Relaxed point defects in FeCaNi14O16 (Cmmm)

Each is one defect in a periodic cell, named by the atoms that it adds and removes. Nearby atoms may have rearranged, and its site needn't be the most stable one. Unless it was free, the lattice is the bulk crystal's, which may come from another functional.

One Ni vacancy (Ca4Fe4Ni55O64, net moment 16 μB), relaxed in r2SCAN+U:
127
Lattice="3.0036 8.4245 5.9745 3.0036 -8.4288 5.9806 15.0179 -8.4288 5.9806" pbc="T T T"
O 1.634 0.005 1.452
Ni 3.053 -4.143 2.956
Ni 3.038 -0.039 2.96
O 3.017 2.097 2.998
O 6.135 -2.265 3.109
O 2.93 -2.088 3.089
Ni 4.494 -2.164 4.424
Ni 4.533 -6.293 4.499
Ni 7.502 -6.292 4.495
Ni 10.526 -6.291 4.491
O 4.515 -4.22 4.508
O 7.533 -4.242 4.52
Ni 7.549 -2.164 4.504
Ni 4.502 2.14 4.489
O 4.492 -0.008 4.59
Ni 11.988 -8.432 5.983
Fe 15.025 -8.438 6
O 9.036 -6.361 5.963
O 6.011 -6.26 5.975
O 12.008 -6.277 5.989
Ni 3.008 -4.23 5.976
Ni 6.013 -4.203 5.973
Ni 9.022 -4.232 5.982
O 3.025 -2.153 5.995
O 9.015 -2.151 5.984
O 6.01 -2.061 5.999
Ni 3.025 -0.006 5.975
Fe 6.007 -0.008 5.984
Ni 8.995 0.001 5.975
O 6 2.043 5.983
O 3.023 2.153 5.987
Ni 3.017 4.235 5.98
O 7.495 -8.27 7.349
O 10.526 -8.434 7.376
O 13.385 -8.423 7.438
O 4.501 0.005 7.385
O 7.518 -0.014 7.383
O 10.378 0 7.422
Ni 4.54 -6.306 7.47
Ni 7.503 -6.264 7.467
Ni 10.519 -6.295 7.472
Ni 13.496 -6.302 7.473
O 4.513 -4.223 7.463
O 7.517 -4.204 7.465
O 10.512 -4.22 7.464
O 13.521 -4.221 7.464
Ni 4.495 -2.147 7.469
Ni 7.528 -2.144 7.477
Ni 10.496 -2.136 7.468
Ni 7.529 2.123 7.478
Ni 4.502 2.158 7.48
O 7.521 4.091 7.459
O 4.516 4.221 7.458
Ni 4.613 6.301 7.465
Ca 8.969 -8.511 8.938
O 12.018 -2.242 8.945
Ca 12.021 -0.007 8.908
Ni 8.987 4.203 8.936
Ni 12.014 -12.617 8.969
O 15.006 -10.664 8.969
O 12.02 -10.529 8.964
Ni 11.993 -8.434 8.968
Ca 15.028 -8.437 8.97
O 11.998 -6.335 8.97
O 9.025 -6.207 8.983
O 15.02 -6.198 8.971
Ni 6.01 -4.246 8.975
Ni 9.017 -4.192 8.984
Ni 12.016 -4.241 8.974
Ni 15.021 -4.197 8.971
O 5.999 -2.239 8.967
O 9.019 -2.103 8.951
Ca 6.008 0.004 9.039
Ni 9.017 -0.007 8.974
O 9.026 2.084 8.975
O 5.998 2.245 8.986
Ni 13.542 -2.143 10.449
Ni 16.505 -14.713 10.483
O 13.52 -12.64 10.478
O 16.517 -12.649 10.491
Ni 13.502 -10.56 10.465
Ni 16.539 -10.558 10.481
O 13.386 -8.43 10.502
O 16.65 -8.406 10.511
Ni 10.521 -6.285 10.475
Ni 13.493 -6.298 10.473
Ni 16.55 -6.304 10.471
O 7.512 -4.232 10.473
O 10.516 -4.215 10.481
O 13.515 -4.226 10.474
O 16.522 -4.221 10.479
Ni 10.488 -2.15 10.518
Ni 7.519 -2.142 10.459
Ni 16.497 -2.139 10.48
O 7.647 0.016 10.511
O 10.499 -0.009 10.541
O 13.538 0.022 10.542
O 10.52 -8.417 10.563
Fe 15.021 -8.428 11.943
O 12.016 -6.284 11.95
O 8.928 -2.145 11.853
O 12.104 -2.051 11.86
O 18.024 -14.775 11.974
Ni 15.022 -12.631 11.961
O 15.015 -10.513 11.963
O 15.021 -6.345 11.962
Ni 9.052 -4.169 12.003
Ni 11.98 -4.165 11.998
Ni 15.014 -4.23 11.957
O 15.014 -2.156 11.959
O 18.008 -2.087 11.956
Fe 11.952 -0.08 11.978
Ni 9.042 -0.049 11.966
Ni 16.546 -10.568 13.44
O 16.663 -8.429 13.404
Ni 13.491 -6.294 13.442
Ni 16.548 -6.292 13.441
O 13.521 -4.223 13.434
O 16.524 -4.219 13.437
Ni 16.504 -2.133 13.445
Ni 13.486 -2.158 13.454
O 18.031 -10.532 14.943
O 18.028 -6.326 14.945
O 15.023 -6.195 14.935
Ni 18.037 -4.232 14.947
Ni 18.022 -8.425 14.953
O 19.386 -8.429 16.495
